Relaxed structures from a DFT study of interstitial H near the interface of SiO2 on Si0.5Ge0.5(001) strained to Si

They can include metastable forms and reference structures, such as a clean host or a free molecule. Learned potentials proposed many of the starting structures, and made any amorphous part.

A periodic cell (Ge44H7O69Si89, net moment 1 μB), relaxed in r2SCAN:
209
Lattice="10.8886 0 0 0 10.8886 0 0.5626 0.159 30.5215" pbc="T T T"
O 2.849 8.131 0.133
O 8.373 2.638 0.253
Si 1.678 7.06 0.593
Si 3.916 9.296 0.622
Si 1.292 1.211 0.715
Si 4.373 4.132 0.651
Si 7.481 7.316 0.739
Si 9.114 9.073 0.725
Si 7.267 1.525 0.767
Si 9.447 3.748 0.837
Si 2.777 5.372 1.878
Ge 5.604 8.197 1.924
Ge 5.7 2.77 2.048
Si 8.299 5.462 1.973
Ge 0.112 8.203 1.951
Si 2.789 10.843 1.999
Si 8.259 10.785 2.104
Ge 0.098 2.608 2.184
Ge 4.192 6.736 3.295
Ge 4.2 1.351 3.35
Si 1.519 4.054 3.401
Ge 9.693 6.753 3.413
Si 1.469 9.515 3.419
Ge 9.607 1.222 3.543
Si 7.012 4.125 3.456
Si 6.86 9.513 3.47
Si 2.855 8.136 4.726
Si 2.871 2.724 4.781
Si 8.304 2.719 4.835
Ge 0.146 5.36 4.845
Ge 5.539 5.393 4.805
Si 8.279 8.143 4.778
Ge 0.125 10.766 4.917
Ge 5.511 10.854 4.857
Ge 1.531 1.337 6.209
Ge 6.949 1.348 6.227
Si 4.185 4.045 6.214
Si 9.643 4.016 6.24
Ge 1.551 6.777 6.199
Ge 6.947 6.768 6.206
Si 9.589 9.434 6.246
Si 4.133 9.463 6.201
Ge 5.569 2.729 7.63
Ge 11.024 2.69 7.647
Si 8.269 5.344 7.598
Si 2.855 5.377 7.615
Ge 11.009 8.123 7.618
Ge 5.546 8.154 7.611
Si 2.816 10.801 7.607
Si 8.27 10.807 7.617
Ge 4.169 1.306 8.976
Ge 9.621 1.277 9.041
Si 1.534 4.034 9.016
Ge 9.616 6.71 8.99
Ge 4.172 6.759 9.05
Si 1.475 9.482 9.023
Si 6.93 9.479 9.015
Si 6.97 4.024 9.052
Si 2.865 2.683 10.397
Ge 11.001 5.328 10.395
Ge 5.588 5.366 10.444
Si 8.281 8.11 10.365
Si 2.794 8.156 10.429
Ge 5.535 10.823 10.392
Si 8.284 2.649 10.455
Ge 11.006 10.789 10.478
Ge 1.556 1.316 11.841
Si 4.2 3.998 11.806
Si 9.673 3.974 11.814
Ge 1.445 6.74 11.817
Ge 6.994 6.761 11.841
Si 9.572 9.412 11.806
Si 4.118 9.545 11.792
Ge 6.91 1.259 11.86
Si 2.831 5.339 13.135
Ge 5.524 8.218 13.107
Si 8.355 5.305 13.192
Si 8.204 10.666 13.221
Ge 5.537 2.67 13.275
Ge 11.068 2.678 13.258
Ge 10.885 8.066 13.256
Si 2.863 10.858 13.314
Ge 4.177 6.768 14.438
Ge 9.613 1.167 14.492
Si 1.448 9.412 14.544
Si 7.012 3.999 14.575
Si 1.608 4.051 14.635
Si 6.836 9.383 14.695
Ge 4.198 1.361 14.834
Ge 9.561 6.643 14.767
Ge 5.93 5.751 15.76
Si 8.398 2.624 15.91
Si 7.602 7.489 15.947
Si 2.845 8.126 15.877
Si 11.029 10.761 15.886
Ge 11.168 5.375 16.096
Si 3.142 3.08 16.2
Ge 5.672 10.861 16.2
O 1.183 0.956 16.538
H 8.863 9.025 16.463
Si 10.1 3.591 17.209
Si 4.434 4.753 17.282
Si 4.015 9.537 17.299
Si 7.376 1.198 17.445
Si 1.909 6.598 17.361
Si 9.566 9.876 17.456
Si 0.901 2.06 17.697
O 2.379 2.76 17.676
O 3.216 5.717 17.836
O 8.491 0.105 17.998
H 3.039 10.454 17.954
Ge 7.208 7.534 18.276
H 9.615 3.975 18.546
O 5.229 4.162 18.57
O 6.905 2.111 18.718
O 1.233 7.225 18.708
O 10.08 8.929 18.68
O 0.46 1.252 19.04
Si 5.303 8.648 18.988
Si 6.442 3.505 19.406
Si 10.778 7.683 19.473
O 7.682 4.553 19.569
O 9.786 6.395 19.599
O 5.707 10.049 19.761
Si 8.193 6.084 19.855
O 4.674 7.656 20.136
Si 11.008 1.326 20.623
O 5.874 3.158 20.865
O 11.2 8.241 20.931
O 9.412 1.266 20.975
O 0.721 2.727 21.128
Si 5.623 10.521 21.303
O 0.778 10.885 21.296
O 7.967 6.366 21.443
O 4.624 0.883 21.465
O 3.3 3.122 21.492
Si 4.615 7.76 21.75
Si 4.734 2.466 21.77
O 7.092 10.993 21.755
O 1.629 5.095 21.924
Si 11.004 9.526 21.895
Si 1.818 3.47 22.047
Si 8.644 0.326 22.068
O 9.407 9.783 22.072
O 3.1 7.396 22.171
O 5.053 9.269 22.174
O 5.602 6.701 22.461
Si 7.09 6.17 22.79
Si 2.363 6.158 22.901
O 7.07 4.61 23.238
O 5.212 2.678 23.3
O 0.785 9.226 23.325
O 8.747 1 23.53
O 1.546 2.908 23.535
O 3.498 5.292 23.667
O 1.344 6.743 24.001
O 7.677 7.055 24.008
Si 6.244 3.567 24.169
H 2.013 3.28 24.291
Si 0.677 8.126 24.502
O 10.034 7.808 24.825
Si 8.104 1.209 24.992
O 7.208 2.56 24.983
O 5.388 4.437 25.235
Si 3.939 5.139 25.205
Si 8.612 7.267 25.306
O 7.215 10.788 25.403
O 2.782 4.177 25.821
O 1.395 8.688 25.817
O 4.006 6.589 25.897
O 9.332 1.429 26.018
O 8.76 5.837 26.068
O 5.468 8.818 26.204
O 8.003 8.397 26.299
Si 6.896 9.571 26.439
H 2.849 10.67 26.417
O 0.764 2.669 26.646
Si 4.559 7.688 26.95
Si 2.177 9.493 26.977
Si 10.163 2.226 27.144
Si 2.03 3.555 27.11
O 9.374 3.605 27.497
Si 8.971 5.18 27.532
O 3.29 8.464 27.593
O 3.095 2.615 27.874
O 5.237 4.185 27.946
O 6.895 10.218 27.924
O 1.601 4.788 28.049
O 5.427 6.864 28.054
O 1.12 9.979 28.104
O 5.367 1.48 28.268
O 7.584 5.317 28.344
O 10.159 6.027 28.267
O 10.349 1.185 28.379
Si 4.544 2.839 28.547
Si 6.006 5.458 28.621
Si 6.136 0.253 29.007
Si 0.585 5.513 29.07
Si 11.001 10.763 29.094
O 9.887 9.725 29.668
O 1.415 6.7 29.784
H 7.74 7.25 29.831
O 5.077 10.219 29.818
O 7.231 0.919 29.98
O 4.399 3.13 30.134
O 10.952 4.417 30.128
H 2.423 2.233 30.205
O 5.743 5.381 30.226
O 0.879 0.321 30.441

A periodic cell (Ge44H7O69Si89, net moment 1 μB), relaxed in r2SCAN:
209
Lattice="10.8886 0 0 0 10.8886 0 0.5626 0.159 30.5215" pbc="T T T"
O 2.846 8.147 0.124
O 8.372 2.655 0.248
Si 1.673 7.076 0.579
Si 3.912 9.313 0.61
Si 1.287 1.238 0.717
Si 4.375 4.131 0.658
Si 7.478 7.332 0.724
Si 9.112 9.084 0.711
Si 7.27 1.541 0.769
Si 9.442 3.772 0.825
Si 2.772 5.385 1.861
Ge 0.109 8.215 1.939
Ge 5.602 8.214 1.908
Si 8.291 5.48 1.96
Si 2.786 10.859 1.985
Ge 5.703 2.778 2.051
Si 8.264 10.797 2.092
Ge 0.099 2.643 2.175
Ge 4.198 1.358 3.34
Ge 4.19 6.75 3.273
Si 1.519 4.077 3.393
Si 7.012 4.141 3.446
Ge 9.689 6.765 3.397
Si 1.467 9.527 3.401
Ge 9.612 1.24 3.522
Si 6.86 9.527 3.454
Si 2.853 8.146 4.704
Si 2.869 2.735 4.762
Si 8.305 2.731 4.815
Ge 0.142 5.375 4.832
Ge 5.535 5.407 4.786
Si 8.277 8.155 4.759
Ge 5.508 10.863 4.842
Ge 0.124 10.779 4.893
Ge 1.529 1.346 6.184
Ge 6.947 1.36 6.204
Si 9.64 4.025 6.221
Si 4.182 4.056 6.19
Ge 1.548 6.792 6.178
Ge 6.944 6.779 6.183
Si 9.589 9.447 6.22
Si 4.13 9.47 6.179
Ge 5.566 2.74 7.604
Ge 11.021 2.693 7.619
Si 2.85 5.386 7.586
Si 8.264 5.353 7.573
Ge 11.005 8.135 7.594
Ge 5.542 8.161 7.586
Si 2.809 10.807 7.58
Si 8.269 10.817 7.587
Ge 4.163 1.313 8.94
Ge 9.618 1.282 9.012
Si 1.528 4.04 8.98
Si 6.963 4.035 9.026
Ge 9.61 6.72 8.96
Ge 4.17 6.762 9.02
Si 1.474 9.488 8.999
Si 6.934 9.485 8.979
Si 8.273 8.113 10.337
Ge 5.535 10.828 10.341
Si 2.859 2.691 10.358
Si 8.28 2.658 10.419
Ge 10.994 5.331 10.355
Ge 5.582 5.375 10.421
Si 2.794 8.154 10.398
Ge 10.995 10.787 10.45
Si 4.139 9.537 11.739
Ge 1.549 1.323 11.793
Ge 6.903 1.262 11.808
Si 4.189 4.003 11.772
Si 9.659 3.99 11.775
Ge 1.44 6.734 11.776
Ge 6.986 6.769 11.821
Si 9.566 9.403 11.78
Si 2.826 5.345 13.107
Ge 5.53 8.231 13.099
Ge 5.541 2.68 13.223
Ge 11.053 2.687 13.201
Si 8.351 5.318 13.169
Ge 10.89 8.052 13.223
Si 8.187 10.673 13.171
Si 2.882 10.854 13.225
Ge 9.59 1.195 14.419
Ge 4.166 6.778 14.416
Si 6.995 4.009 14.542
Si 1.485 9.43 14.451
Si 1.573 4.058 14.587
Ge 4.207 1.338 14.744
Si 6.855 9.395 14.693
Ge 9.551 6.644 14.763
Si 10.806 10.542 15.7
Ge 5.89 5.733 15.751
Si 2.803 8.119 15.848
Si 8.364 2.606 15.864
Si 7.583 7.482 15.945
Si 3.067 2.981 16.095
Ge 11.125 5.332 16.095
H 9.864 9.492 16.171
Ge 5.641 10.859 16.175
O 0.624 0.417 16.945
Si 10.069 3.508 17.181
Si 4.343 4.687 17.236
Si 1.847 6.592 17.339
Si 3.961 9.545 17.265
Si 7.332 1.214 17.425
O 2.252 2.387 17.419
Si 0.74 1.835 17.705
O 3.131 5.658 17.779
H 2.99 10.478 17.898
O 8.44 0.117 17.975
Ge 7.326 7.817 18.303
H 9.57 3.906 18.514
O 5.117 4.129 18.55
O 6.886 2.178 18.676
O 1.238 7.231 18.712
O 10.18 9.02 18.797
Si 8.659 9.676 18.933
Si 5.245 8.674 18.969
O 0.518 1.436 19.244
Si 6.387 3.558 19.366
O 7.575 4.679 19.46
Si 10.818 7.7 19.531
O 9.782 6.43 19.585
Si 8.173 6.168 19.814
O 5.634 10.075 19.765
O 4.647 7.647 20.1
Si 11.007 1.321 20.782
O 5.861 3.205 20.844
O 9.395 1.187 21.031
O 11.245 8.178 21.023
Si 5.594 10.508 21.324
O 7.965 6.396 21.415
O 0.783 10.842 21.372
O 4.662 0.912 21.502
O 0.643 2.674 21.456
O 3.281 3.108 21.506
Si 4.58 7.739 21.719
Si 4.744 2.501 21.776
O 7.086 10.875 21.802
Si 11.04 9.475 21.979
Si 8.636 0.236 22.12
O 1.607 5.038 22.073
O 3.078 7.34 22.149
Si 1.847 3.423 22.208
O 4.972 9.257 22.157
O 9.441 9.715 22.19
O 5.601 6.707 22.42
Si 7.093 6.199 22.764
Si 2.386 6.135 22.968
O 7.098 4.642 23.224
O 5.236 2.735 23.299
O 0.846 9.197 23.404
O 8.731 0.964 23.553
O 1.759 2.846 23.708
O 3.567 5.304 23.702
O 7.661 7.09 23.988
O 1.426 6.736 24.11
Si 6.282 3.604 24.169
H 2.245 3.265 24.426
Si 0.697 8.097 24.575
O 10.044 7.746 24.804
Si 8.11 1.224 25.011
O 7.242 2.59 24.976
Si 3.998 5.16 25.243
O 5.453 4.47 25.26
Si 8.601 7.272 25.29
O 7.2 10.827 25.442
O 2.848 4.194 25.867
O 4.041 6.611 25.928
O 1.328 8.661 25.932
O 9.354 1.44 26.021
O 8.707 5.843 26.062
O 5.487 8.836 26.234
O 8.029 8.428 26.276
H 2.842 10.644 26.386
Si 6.914 9.589 26.457
O 0.782 2.698 26.657
Si 4.583 7.708 26.985
Si 2.182 9.497 27.018
Si 10.18 2.245 27.144
Si 2.053 3.571 27.131
O 9.378 3.619 27.485
Si 8.966 5.19 27.521
O 3.311 8.48 27.624
O 3.104 2.615 27.895
O 5.241 4.199 27.96
O 6.925 10.216 27.951
O 1.623 4.807 28.063
O 5.451 6.88 28.085
O 10.17 6.043 28.223
O 1.18 10.034 28.169
O 5.388 1.49 28.256
O 10.362 1.207 28.382
O 7.598 5.316 28.365
Si 4.559 2.843 28.553
Si 6.019 5.464 28.64
Si 6.146 0.264 29.008
Si 0.582 5.538 29.054
Si 11.005 10.794 29.116
O 9.891 9.736 29.654
O 1.4 6.731 29.771
H 7.738 7.266 29.816
O 5.072 10.237 29.808
O 7.23 0.935 29.986
O 4.415 3.122 30.142
O 10.933 4.449 30.109
H 2.413 2.227 30.178
O 5.754 5.381 30.243
O 0.826 0.358 30.491

A periodic cell (Ge44H7O69Si89, charge +1), relaxed in r2SCAN:
209
Lattice="10.8886 0 0 0 10.8886 0 0.5626 0.159 30.5215" pbc="T T T"
O 2.836 8.129 0.137
O 8.365 2.636 0.249
Si 1.663 7.057 0.584
Si 3.901 9.296 0.62
Si 1.276 1.213 0.721
Si 4.352 4.116 0.653
Si 7.461 7.313 0.723
Si 9.095 9.067 0.705
Si 7.26 1.524 0.765
Si 9.437 3.753 0.819
Si 2.756 5.366 1.869
Ge 0.089 8.195 1.935
Ge 5.589 8.193 1.914
Ge 5.683 2.757 2.042
Si 8.276 5.458 1.954
Si 2.77 10.836 1.996
Si 8.246 10.777 2.091
Ge 0.088 2.624 2.176
Ge 4.183 1.34 3.34
Ge 4.174 6.729 3.277
Si 1.502 4.057 3.398
Si 6.992 4.118 3.439
Ge 9.67 6.744 3.394
Si 1.444 9.503 3.404
Ge 9.595 1.218 3.519
Si 6.844 9.508 3.456
Si 2.83 8.122 4.706
Si 2.85 2.712 4.764
Si 8.283 2.706 4.811
Ge 0.118 5.353 4.832
Ge 5.514 5.38 4.784
Si 8.256 8.13 4.758
Ge 5.487 10.84 4.842
Ge 0.098 10.752 4.895
Ge 1.505 1.319 6.18
Ge 6.925 1.336 6.205
Si 4.16 4.032 6.193
Si 9.615 4.001 6.218
Ge 1.524 6.766 6.18
Ge 6.921 6.753 6.18
Si 4.106 9.447 6.178
Si 9.561 9.421 6.224
Ge 5.54 2.713 7.606
Ge 10.995 2.665 7.613
Si 8.235 5.324 7.571
Si 2.822 5.357 7.59
Ge 5.515 8.132 7.582
Ge 10.979 8.107 7.595
Si 2.782 10.781 7.578
Si 8.236 10.788 7.592
Ge 4.13 1.288 8.94
Ge 9.592 1.254 9.007
Si 1.498 4.006 8.981
Si 6.936 4.008 9.028
Ge 4.142 6.737 9.019
Ge 9.579 6.69 8.957
Si 1.446 9.462 8.998
Si 6.894 9.456 8.985
Si 8.242 8.085 10.334
Ge 5.482 10.793 10.348
Si 8.249 2.62 10.415
Si 2.828 2.661 10.366
Ge 5.55 5.347 10.421
Ge 10.957 5.291 10.351
Si 2.758 8.124 10.396
Ge 10.971 10.763 10.449
Ge 6.863 1.227 11.797
Ge 1.519 1.29 11.811
Si 9.626 3.945 11.775
Si 4.158 3.975 11.774
Ge 1.406 6.693 11.762
Ge 6.956 6.743 11.818
Si 9.54 9.379 11.771
Si 4.077 9.511 11.758
Si 2.782 5.309 13.102
Ge 5.487 8.204 13.09
Ge 5.502 2.635 13.217
Ge 11.035 2.664 13.222
Si 8.313 5.274 13.157
Ge 10.839 7.997 13.202
Si 8.141 10.628 13.157
Si 2.821 10.824 13.277
Ge 9.495 1.188 14.416
Ge 4.12 6.751 14.398
Si 6.952 3.973 14.528
Si 1.423 9.326 14.485
Si 1.552 4.039 14.617
Ge 9.523 6.592 14.746
Si 6.815 9.366 14.684
Ge 4.184 1.313 14.771
Ge 5.831 5.687 15.716
Si 10.819 10.614 15.67
Si 8.337 2.624 15.891
Si 7.521 7.401 15.866
Si 2.809 8.09 15.882
Si 3.065 2.974 16.119
Ge 11.114 5.339 16.119
Ge 5.652 10.855 16.199
H 9.724 9.601 16.521
O 0.684 0.464 16.876
Si 10.062 3.516 17.199
Si 4.334 4.677 17.253
Si 3.986 9.523 17.282
Si 1.853 6.581 17.374
Si 7.328 1.251 17.471
O 2.26 2.409 17.466
Si 0.747 1.861 17.72
O 3.118 5.631 17.814
Si 8.993 9.557 18.044
H 3.018 10.43 17.958
O 8.487 0.204 18.083
Ge 7.416 7.828 18.201
H 9.569 3.887 18.542
O 5.141 4.147 18.553
O 6.914 2.219 18.717
O 1.276 7.265 18.742
O 10.28 9.118 18.914
Si 5.36 8.728 18.952
O 0.481 1.349 19.21
Si 6.42 3.619 19.38
O 7.6 4.758 19.413
O 9.832 6.5 19.619
Si 10.893 7.742 19.606
O 5.717 10.139 19.715
Si 8.225 6.221 19.817
O 4.867 7.653 20.087
Si 11.029 1.366 20.775
O 5.915 3.304 20.866
O 9.425 1.27 21.058
O 0.442 8.232 21.077
O 0.712 2.76 21.312
Si 5.636 10.582 21.275
O 4.704 0.988 21.421
O 7.971 6.43 21.402
O 0.813 10.915 21.416
O 3.33 3.185 21.483
Si 4.674 7.789 21.703
O 7.126 10.945 21.744
Si 4.783 2.567 21.763
O 1.648 5.118 22.007
Si 11.056 9.546 22.004
Si 8.662 0.294 22.118
Si 1.875 3.501 22.141
O 3.159 7.374 22.062
O 5.005 9.332 22.097
O 9.442 9.756 22.086
O 5.662 6.793 22.488
Si 7.144 6.235 22.791
Si 2.439 6.201 22.913
O 7.119 4.678 23.242
O 5.268 2.752 23.29
O 0.786 9.292 23.459
O 8.748 0.949 23.578
O 1.718 2.909 23.626
O 3.586 5.349 23.678
O 1.481 6.834 24.032
O 7.778 7.117 23.98
Si 6.299 3.628 24.177
H 2.175 3.307 24.376
Si 0.741 8.148 24.599
O 10.125 7.726 24.917
Si 8.107 1.224 25.03
O 7.259 2.604 24.971
Si 3.986 5.171 25.228
O 5.443 4.481 25.254
Si 8.652 7.28 25.331
O 7.181 10.835 25.447
O 2.825 4.197 25.823
O 4.018 6.606 25.945
O 1.437 8.704 25.921
O 9.344 1.426 26.044
O 8.69 5.843 26.091
O 5.503 8.806 26.212
O 8.053 8.45 26.28
Si 6.912 9.586 26.456
H 2.902 10.692 26.488
O 0.779 2.687 26.631
Si 4.598 7.696 26.991
Si 2.047 3.568 27.101
Si 2.236 9.519 27.063
Si 10.188 2.235 27.151
O 9.39 3.609 27.495
Si 8.965 5.176 27.543
O 3.355 8.488 27.662
O 3.103 2.617 27.861
O 5.246 4.183 27.957
O 1.611 4.797 28.042
O 6.901 10.201 27.953
O 5.477 6.862 28.076
O 10.165 6.036 28.241
O 1.19 10.006 28.196
O 5.369 1.476 28.264
O 10.388 1.198 28.387
O 7.603 5.282 28.398
Si 4.546 2.835 28.545
Si 6.022 5.445 28.646
Si 6.13 0.251 29.013
Si 0.584 5.518 29.053
Si 11.004 10.774 29.126
O 9.878 9.722 29.651
O 1.408 6.706 29.772
H 7.712 7.253 29.816
O 5.062 10.228 29.825
O 7.223 0.921 29.981
O 4.381 3.119 30.132
O 10.939 4.425 30.11
H 2.399 2.186 30.166
O 5.733 5.37 30.246
O 0.804 0.329 30.517

A periodic cell (Ge44H7O69Si89, charge -1), relaxed in r2SCAN:
209
Lattice="10.8886 0 0 0 10.8886 0 0.5626 0.159 30.5215" pbc="T T T"
O 2.842 8.14 0.129
O 8.367 2.649 0.247
Si 1.67 7.067 0.583
Si 3.906 9.307 0.619
Si 1.284 1.228 0.719
Si 4.374 4.126 0.655
Si 7.474 7.327 0.723
Si 9.107 9.082 0.708
Si 7.264 1.535 0.768
Si 9.439 3.764 0.825
Si 2.771 5.377 1.863
Ge 0.103 8.208 1.937
Ge 5.598 8.206 1.911
Si 8.287 5.473 1.959
Si 2.779 10.85 1.993
Ge 5.697 2.77 2.051
Si 8.257 10.79 2.092
Ge 0.093 2.632 2.176
Ge 4.193 1.351 3.344
Ge 4.186 6.742 3.278
Si 1.515 4.067 3.393
Si 7.007 4.133 3.446
Ge 9.684 6.758 3.399
Si 1.459 9.517 3.405
Ge 9.605 1.231 3.525
Si 6.856 9.52 3.457
Si 2.846 8.137 4.709
Si 2.862 2.726 4.766
Si 8.298 2.723 4.817
Ge 0.138 5.367 4.833
Ge 5.53 5.397 4.788
Si 8.271 8.146 4.762
Ge 5.504 10.854 4.846
Ge 0.117 10.769 4.896
Ge 1.522 1.336 6.188
Ge 6.942 1.353 6.209
Si 4.176 4.046 6.193
Si 9.635 4.016 6.223
Ge 1.542 6.783 6.183
Ge 6.938 6.77 6.187
Si 9.582 9.437 6.225
Si 4.124 9.461 6.184
Ge 5.559 2.731 7.61
Ge 11.014 2.684 7.623
Si 8.258 5.343 7.576
Si 2.846 5.376 7.591
Ge 5.535 8.15 7.592
Ge 10.998 8.126 7.6
Si 2.803 10.798 7.584
Si 8.263 10.809 7.592
Ge 4.157 1.303 8.946
Ge 9.611 1.273 9.019
Si 1.522 4.03 8.984
Si 6.958 4.026 9.031
Ge 9.602 6.71 8.965
Ge 4.164 6.75 9.028
Si 1.469 9.479 9.005
Si 6.928 9.476 8.984
Si 8.266 8.104 10.342
Ge 5.528 10.815 10.346
Si 8.271 2.647 10.427
Si 2.853 2.683 10.364
Ge 10.988 5.32 10.359
Ge 5.58 5.366 10.431
Si 2.786 8.143 10.405
Ge 10.99 10.778 10.457
Si 4.134 9.523 11.746
Ge 1.546 1.312 11.8
Ge 6.892 1.251 11.816
Si 4.183 3.993 11.779
Si 9.652 3.98 11.781
Ge 1.432 6.721 11.783
Ge 6.982 6.763 11.834
Si 9.56 9.391 11.786
Si 2.824 5.338 13.113
Ge 5.524 8.223 13.114
Ge 5.528 2.666 13.235
Ge 11.05 2.679 13.204
Si 8.35 5.312 13.177
Ge 10.88 8.036 13.229
Si 8.177 10.659 13.174
Si 2.877 10.84 13.231
Ge 9.583 1.185 14.412
Ge 4.157 6.77 14.432
Si 6.989 4.003 14.538
Si 1.481 9.412 14.454
Si 1.571 4.052 14.593
Si 6.855 9.38 14.706
Ge 4.197 1.317 14.761
Ge 9.534 6.644 14.78
Si 10.795 10.528 15.691
Si 8.352 2.598 15.846
Ge 5.901 5.735 15.755
Si 2.799 8.114 15.867
Si 7.58 7.485 15.987
Si 3.061 2.971 16.105
Ge 11.129 5.336 16.097
H 9.852 9.48 16.147
Ge 5.648 10.852 16.185
O 0.647 0.424 16.901
Si 10.057 3.507 17.154
Si 4.363 4.666 17.234
Si 3.972 9.533 17.278
Si 7.374 1.186 17.423
O 2.236 2.396 17.432
Si 1.861 6.574 17.364
Si 0.718 1.83 17.684
O 3.15 5.636 17.773
O 8.482 0.096 17.904
H 2.996 10.474 17.892
Ge 7.403 7.922 18.332
H 9.56 3.899 18.488
O 5.129 4.088 18.543
O 10.219 8.946 18.641
O 6.922 2.163 18.667
O 1.274 7.167 18.761
Si 5.285 8.662 18.971
Si 8.779 9.784 19.095
O 0.439 1.414 19.209
Si 6.421 3.545 19.35
O 7.586 4.683 19.428
Si 10.809 7.696 19.484
O 9.788 6.408 19.576
Si 8.169 6.187 19.777
O 5.604 10.087 19.769
O 4.678 7.646 20.12
Si 10.995 1.347 20.768
O 5.914 3.199 20.84
O 11.176 8.215 20.99
O 9.406 1.308 21.125
Si 5.59 10.527 21.321
O 0.723 2.699 21.366
O 7.952 6.384 21.393
O 0.767 10.865 21.354
O 4.652 0.933 21.505
O 3.342 3.175 21.499
Si 4.599 7.76 21.732
Si 4.783 2.519 21.77
O 7.065 10.914 21.823
O 1.62 5.064 22.049
Si 11.016 9.502 21.961
Si 8.624 0.272 22.113
Si 1.885 3.45 22.163
O 3.092 7.363 22.159
O 4.974 9.28 22.171
O 9.457 9.782 22.327
O 5.612 6.736 22.466
Si 7.112 6.215 22.756
Si 2.388 6.154 22.956
O 5.265 2.75 23.301
O 7.114 4.667 23.254
O 0.885 9.19 23.356
O 8.658 1.022 23.558
O 1.767 2.858 23.659
O 3.559 5.316 23.701
O 7.72 7.11 23.965
O 1.42 6.738 24.104
Si 6.288 3.629 24.185
H 2.254 3.264 24.383
Si 0.727 8.126 24.548
O 10.08 7.801 24.851
Si 8.076 1.247 25.02
O 7.221 2.626 25.041
Si 3.983 5.171 25.239
O 5.443 4.498 25.266
Si 8.63 7.301 25.281
O 7.164 10.851 25.465
O 2.842 4.19 25.861
O 4.006 6.614 25.946
O 1.401 8.707 25.883
O 9.329 1.437 26.035
O 8.732 5.871 26.059
O 5.478 8.829 26.234
O 8.022 8.443 26.267
H 2.878 10.688 26.444
Si 6.901 9.594 26.455
O 0.776 2.686 26.645
Si 4.57 7.71 26.99
Si 2.201 9.521 27.017
Si 10.171 2.247 27.137
Si 2.043 3.566 27.117
O 9.388 3.633 27.479
Si 8.968 5.203 27.512
O 3.313 8.495 27.643
O 3.092 2.617 27.895
O 5.236 4.191 27.959
O 1.602 4.8 28.049
O 6.907 10.199 27.961
O 5.438 6.875 28.089
O 1.158 10.028 28.149
O 10.159 6.051 28.244
O 5.373 1.482 28.258
O 7.59 5.318 28.345
O 10.36 1.217 28.386
Si 4.549 2.839 28.55
Si 6.015 5.46 28.632
Si 6.135 0.258 29.011
Si 0.577 5.53 29.055
Si 10.998 10.794 29.107
O 9.883 9.74 29.651
O 1.407 6.717 29.771
H 7.732 7.26 29.815
O 5.062 10.24 29.821
O 7.222 0.935 29.982
O 4.408 3.119 30.139
O 10.935 4.439 30.113
H 2.414 2.221 30.185
O 5.758 5.371 30.238
O 0.833 0.347 30.48
